Relaxed structures from a DFT study of the gas-phase oxidative addition CuCl + H2O → CuH(OH)Cl

They can include metastable forms and fragments. Learned potentials proposed many of the starting structures.

A free molecule (1 Cl, 1 Cu, 2 H and 1 O atoms, triplet), relaxed in ωB97X-D3(BJ):
5
pbc="F F F"
Cu 0.206 -0.238 0.358
Cl 2.102 -1.096 0.324
H -1.039 -1.237 0.624
O -0.484 1.283 -0.192
H -0.785 1.288 -1.114

The reactants' complex (1 Cl, 1 Cu, 2 H and 1 O atoms, singlet), relaxed in ωB97X-D3(BJ):
5
pbc="F F F"
Cu 0.287 -0.12 -0.89
Cl 0.523 -0.327 -2.948
O 0.034 0.08 1.052
H -0.296 0.945 1.331
H -0.548 -0.578 1.456
